Relaxed structures from a DFT study of C on Si's site next to N on O's site in SiO2 (P3221)

They can include metastable forms, forms that only their symmetry keeps from distorting, and reference structures, such as a clean host or a free molecule. Many lattices were held, and may come from another functional. Learned potentials proposed many of the starting structures, and made any amorphous part.

A supercell with the defect (1 C, 1 N, 47 O and 23 Si atoms, charge -1), relaxed in r2SCAN:
72
Lattice="0 -8.5203 -5.416 0 8.5203 -5.416 9.8384 0 -5.416" pbc="T T T"
O 8.067 0.674 -13.805
O 6.187 -1.105 -13.384
O 8.811 3.164 -13.325
Si 7.135 -0.01 -12.674
Si 9.765 4.305 -12.694
Si 9.717 -4.312 -12.586
O 6.239 1.127 -11.96
O 8.827 5.425 -12.008
O 8.762 -3.187 -11.945
O 8.099 -0.685 -11.559
O 3.282 -0.632 -11.496
O 5.612 3.648 -11.404
Si 3.738 -2.028 -10.83
Si 8.676 -2.011 -10.838
Si 6.175 2.274 -10.813
Si 8.618 6.527 -10.843
O 7.713 -5.954 -10.22
O 5.189 -1.83 -10.162
O 7.659 2.525 -10.206
O 2.746 2.294 -10.098
O 7.446 6.06 -9.841
O 2.671 -2.493 -9.72
O 7.679 -2.471 -9.653
O 0.267 1.663 -9.667
O 5.245 1.714 -9.605
Si 5.991 6.313 -9.162
Si 8.68 2.026 -9.059
Si 8.668 -6.501 -9.035
Si 1.27 -2.275 -8.965
Si 6.215 -2.269 -8.984
Si 3.787 1.877 -8.932
O 5.573 4.913 -8.468
O 8.164 0.64 -8.422
O 0.809 -3.682 -8.326
O 5.761 -3.635 -8.282
O 3.387 0.488 -8.206
O 6.293 -1.086 -7.887
O 8.761 3.104 -7.858
O 3.802 -5.241 -7.839
O 1.378 -1.15 -7.819
O 3.815 3.055 -7.821
Si 4.731 4.26 -7.263
Si 7.238 0.035 -7.24
Si 4.689 -4.073 -7.096
Si 2.383 -0.128 -7.075
O 1.364 -7.449 -6.579
O 6.317 1.173 -6.56
O 3.784 5.366 -6.572
N 3.781 -2.836 -6.544
O 1.478 1.108 -6.535
O 8.212 -0.587 -6.109
O 0.857 3.641 -6.135
O 5.754 3.695 -6.14
O 0.8 -4.965 -6.013
O 3.111 -0.743 -5.766
C 3.69 -2.039 -5.493
Si 1.305 -6.364 -5.384
Si 1.355 2.276 -5.432
Si 6.245 2.332 -5.432
O 0.311 -1.736 -4.825
O 4.938 -1.668 -4.828
O 2.775 2.571 -4.738
O 0.16 6.733 -4.623
O 2.861 -2.582 -4.384
O 0.297 1.811 -4.298
O 5.248 1.915 -4.237
Si 1.424 -2.241 -3.749
Si 3.798 2.147 -3.556
O 0.854 -3.587 -3.025
O 3.342 0.749 -2.896
O 1.505 -1.108 -2.586
Si 2.381 0.013 -1.843

A supercell with the defect (1 C, 1 N, 47 O and 23 Si atoms, charge -1), relaxed in HSE06:
72
Lattice="0 -8.5203 -5.416 0 8.5203 -5.416 9.8384 0 -5.416" pbc="T T T"
O 8.074 0.691 -13.791
O 6.205 -1.096 -13.403
O 8.831 3.177 -13.341
Si 7.145 -0.011 -12.676
Si 9.782 4.308 -12.698
Si 9.727 -4.317 -12.583
O 8.849 5.417 -11.999
O 8.779 -3.2 -11.927
O 6.25 1.112 -11.948
O 8.105 -0.701 -11.575
O 3.304 -0.65 -11.512
O 5.594 3.625 -11.41
Si 3.733 -2.042 -10.829
Si 8.673 -2.017 -10.837
Si 6.164 2.263 -10.812
Si 8.607 6.519 -10.846
O 7.704 -5.954 -10.209
O 7.637 2.53 -10.195
O 5.169 -1.85 -10.138
O 2.732 2.285 -10.081
O 7.407 6.057 -9.883
O 2.638 -2.486 -9.744
O 7.666 -2.468 -9.664
O 0.255 1.654 -9.679
O 5.229 1.7 -9.614
Si 5.978 6.321 -9.166
Si 8.671 2.038 -9.063
Si 8.669 -6.494 -9.036
Si 1.258 -2.271 -8.961
Si 6.214 -2.27 -8.976
Si 3.784 1.874 -8.928
O 5.571 4.928 -8.46
O 8.168 0.657 -8.413
O 0.82 -3.674 -8.309
O 5.788 -3.63 -8.257
O 3.392 0.495 -8.187
O 3.806 -5.207 -7.863
O 6.304 -1.075 -7.898
O 8.767 3.119 -7.871
O 1.386 -1.144 -7.826
O 3.827 3.057 -7.829
Si 4.739 4.257 -7.264
Si 7.248 0.036 -7.242
Si 4.695 -4.062 -7.092
Si 2.385 -0.131 -7.071
O 1.379 -7.474 -6.563
O 3.792 5.345 -6.557
N 3.809 -2.819 -6.541
O 1.478 1.098 -6.528
O 6.328 1.16 -6.544
O 0.871 3.63 -6.152
O 5.769 3.683 -6.159
O 8.223 -0.599 -6.125
O 0.806 -4.991 -6.025
O 3.099 -0.754 -5.764
C 3.679 -2.033 -5.479
Si 1.304 -6.381 -5.382
Si 1.349 2.269 -5.436
Si 6.246 2.329 -5.433
O 0.296 -1.727 -4.81
O 4.892 -1.656 -4.791
O 2.759 2.561 -4.73
O 0.121 6.728 -4.589
O 2.837 -2.596 -4.426
O 0.276 1.819 -4.317
O 5.235 1.927 -4.251
Si 1.423 -2.232 -3.757
Si 3.796 2.165 -3.557
O 0.867 -3.569 -3.018
O 3.36 0.777 -2.874
O 1.541 -1.096 -2.61
Si 2.404 0.013 -1.843

A supercell with the defect (1 C, 1 N, 47 O and 23 Si atoms, charge -1), relaxed in PBEsol:
72
Lattice="0 -8.5203 -5.416 0 8.5203 -5.416 9.8384 0 -5.416" pbc="T T T"
O 8.063 0.651 -13.823
O 6.164 -1.116 -13.368
O 8.799 3.148 -13.305
Si 7.122 -0.009 -12.674
Si 9.761 4.305 -12.697
Si 9.708 -4.313 -12.584
O 8.743 -3.172 -11.966
O 6.221 1.147 -11.979
O 8.811 5.437 -12.03
O 8.088 -0.663 -11.539
O 3.27 -0.611 -11.471
O 5.605 3.676 -11.385
Si 3.743 -2.021 -10.829
Si 8.675 -2.005 -10.838
Si 6.178 2.288 -10.814
Si 8.622 6.535 -10.846
O 7.735 -5.946 -10.236
O 5.211 -1.815 -10.182
O 7.678 2.542 -10.226
O 2.767 2.303 -10.113
O 7.458 6.058 -9.829
O 2.697 -2.51 -9.698
O 7.696 -2.486 -9.636
O 0.288 1.647 -9.649
O 5.267 1.708 -9.59
Si 5.988 6.308 -9.163
Si 8.683 2.021 -9.063
Si 8.673 -6.511 -9.035
Si 1.277 -2.286 -8.963
Si 6.216 -2.278 -8.983
Si 3.795 1.869 -8.93
O 5.574 4.891 -8.483
O 8.156 0.62 -8.447
O 0.808 -3.706 -8.341
O 5.747 -3.658 -8.301
O 3.394 0.463 -8.219
O 6.279 -1.103 -7.865
O 3.781 -5.255 -7.814
O 1.357 -1.159 -7.806
O 3.802 3.04 -7.8
O 8.745 3.088 -7.84
Si 4.725 4.26 -7.26
Si 7.233 0.036 -7.243
Si 4.673 -4.065 -7.095
Si 2.381 -0.134 -7.074
O 1.347 -7.43 -6.599
N 3.766 -2.809 -6.561
O 1.472 1.12 -6.554
O 6.301 1.185 -6.574
O 3.768 5.382 -6.591
O 8.219 -0.561 -6.097
O 0.859 3.663 -6.119
O 5.752 3.718 -6.119
O 0.794 -4.942 -5.989
O 3.101 -0.73 -5.741
C 3.688 -2.026 -5.492
Si 1.31 -6.356 -5.382
Si 1.364 2.282 -5.433
Si 6.251 2.339 -5.429
O 0.324 -1.723 -4.841
O 4.945 -1.663 -4.846
O 2.798 2.58 -4.752
O 0.183 6.735 -4.642
O 2.879 -2.588 -4.38
O 0.316 1.802 -4.284
O 5.27 1.906 -4.215
Si 1.428 -2.246 -3.753
Si 3.804 2.14 -3.551
O 0.854 -3.608 -3.046
O 3.345 0.725 -2.912
O 1.487 -1.123 -2.569
Si 2.371 0.014 -1.841

A supercell with the defect (1 C, 1 N, 47 O and 23 Si atoms, charge -1), relaxed in RPBE:
72
Lattice="0 -8.5203 -5.416 0 8.5203 -5.416 9.8384 0 -5.416" pbc="T T T"
O 8.082 0.622 -13.832
O 6.159 -1.128 -13.349
O 8.771 3.135 -13.283
Si 7.125 -0.01 -12.67
Si 9.745 4.301 -12.691
Si 9.69 -4.302 -12.597
O 8.719 -3.148 -11.993
O 6.211 1.161 -12.003
O 8.791 5.449 -12.045
O 3.251 -0.59 -11.45
O 8.09 -0.636 -11.509
O 5.63 3.698 -11.384
Si 3.748 -2.009 -10.831
Si 8.677 -1.999 -10.836
Si 6.19 2.295 -10.822
Si 8.637 6.544 -10.844
O 7.741 -5.952 -10.239
O 5.232 -1.793 -10.206
O 7.701 2.54 -10.244
O 2.784 2.34 -10.141
O 7.509 6.046 -9.786
O 2.73 -2.522 -9.676
O 7.709 -2.502 -9.625
O 0.31 1.664 -9.631
O 5.28 1.711 -9.592
Si 6.014 6.296 -9.158
Si 8.687 2.009 -9.06
Si 8.677 -6.519 -9.029
Si 1.288 -2.285 -8.973
Si 6.216 -2.283 -8.99
Si 3.795 1.88 -8.944
O 8.151 0.602 -8.45
O 5.593 4.87 -8.484
O 0.792 -3.713 -8.371
O 5.723 -3.671 -8.328
O 3.38 0.464 -8.25
O 6.263 -1.117 -7.853
O 3.765 -5.287 -7.789
O 1.345 -1.164 -7.8
O 3.791 3.043 -7.796
O 8.722 3.084 -7.834
Si 4.722 4.264 -7.257
Si 7.217 0.033 -7.237
Si 4.665 -4.078 -7.098
Si 2.376 -0.126 -7.084
O 1.323 -7.409 -6.608
N 3.74 -2.831 -6.558
O 1.456 1.128 -6.562
O 6.275 1.19 -6.584
O 3.759 5.401 -6.608
O 8.204 -0.545 -6.075
O 0.843 3.676 -6.094
O 5.74 3.729 -6.093
O 0.786 -4.909 -5.989
O 3.135 -0.708 -5.757
C 3.706 -2.026 -5.505
Si 1.31 -6.33 -5.388
Si 1.362 2.285 -5.426
Si 6.244 2.336 -5.421
O 5.002 -1.671 -4.879
O 0.338 -1.728 -4.848
O 2.811 2.588 -4.76
O 0.227 6.758 -4.684
O 2.902 -2.563 -4.337
O 0.335 1.782 -4.259
O 5.277 1.882 -4.196
Si 1.427 -2.256 -3.738
Si 3.798 2.119 -3.546
O 0.851 -3.638 -3.052
O 3.318 0.693 -2.932
O 1.44 -1.14 -2.532
Si 2.341 0.01 -1.835
